Relaxed surfaces of Sr2ZrNb4O9 (P4/mmm)

Miller indices refer to the conventional cell with roughly a = 4.2 Å, c = 12.3 Å. A slab's termination, or an adsorbate's site, needn't be the most stable one. Unless it was free, the lattice is the bulk crystal's, which may come from another functional.

A (001) slab (4 Nb, 9 O, 2 Sr and 1 Zr atoms), relaxed in r2SCAN with the first 6 atoms held:
16
Lattice="4.1666 0 0 0 4.1666 0 0 0 25.5927" pbc="T T F"
O 2.083 0 11.685
O 0 2.083 11.685
Nb 2.083 2.083 11.808
O 0 0 13.815
Nb 2.083 0 13.815
Nb 0 2.083 13.815
O 2.083 0 7.797
O 0 2.083 7.797
Zr 2.083 2.083 7.797
Sr 0 0 9.572
O 2.083 2.083 9.739
Nb 2.083 2.083 15.882
O 2.083 0 15.963
O 0 2.083 15.963
Sr 0 0 17.592
O 2.083 2.083 17.894

A (001) slab (4 Nb, 9 O, 2 Sr and 1 Zr atoms), relaxed in r2SCAN with the first 5 atoms held:
16
Lattice="4.1666 0 0 0 4.1666 0 0 0 25.7074" pbc="T T F"
Nb 2.083 2.083 11.837
O 2.083 0 11.961
O 0 2.083 11.961
Sr 0 0 13.908
O 2.083 2.083 13.884
O 2.083 0 7.745
O 0 2.083 7.745
Nb 2.083 2.083 7.842
Nb 2.083 0 9.801
Nb 0 2.083 9.801
O 0 0 9.858
O 2.083 0 15.965
O 0 2.083 15.965
Zr 2.083 2.083 16.001
Sr 0 0 17.733
O 2.083 2.083 18.028

A (100) slab (12 Nb, 27 O, 6 Sr and 3 Zr atoms), relaxed in r2SCAN with the first 16 atoms held:
48
Lattice="4.1666 0 0 0 12.2305 0 0 0 25.8165" pbc="T T F"
O 2.083 0 11.867
Sr 0 2.038 11.867
O 2.083 3.985 11.867
O 0 6.115 11.867
Nb 2.083 6.115 11.867
O 2.083 8.246 11.867
Sr 0 10.193 11.867
O 0 0 13.95
Zr 2.083 0 13.95
O 2.083 2.062 13.95
O 0 3.985 13.95
Nb 2.083 4.108 13.95
Nb 0 6.115 13.95
Nb 2.083 8.122 13.95
O 0 8.246 13.95
O 2.083 10.169 13.95
O 0 6.115 7.645
O 2.083 0 7.697
O 2.083 3.98 7.734
O 2.083 8.251 7.734
Nb 2.083 6.115 7.757
Sr 0 2.076 8.005
Sr 0 10.155 8.005
Zr 2.083 0 9.714
O 2.083 2.072 9.748
Nb 2.083 4.139 9.719
Nb 0 6.115 9.698
Nb 2.083 8.091 9.719
O 2.083 10.159 9.748
O 0 0 9.806
O 0 3.986 9.818
O 0 8.245 9.818
O 2.083 0 16.038
Sr 0 2.004 16.122
O 2.083 3.999 16.077
O 0 6.115 16.081
Nb 2.083 6.115 16.135
O 2.083 8.231 16.077
Sr 0 10.226 16.122
O 0 0 17.936
Zr 2.083 0 17.997
O 2.083 2.059 17.958
O 2.083 10.172 17.958
Nb 2.083 4.093 18.058
Nb 0 6.115 18.095
Nb 2.083 8.138 18.058
O 0 4.037 18.329
O 0 8.194 18.329
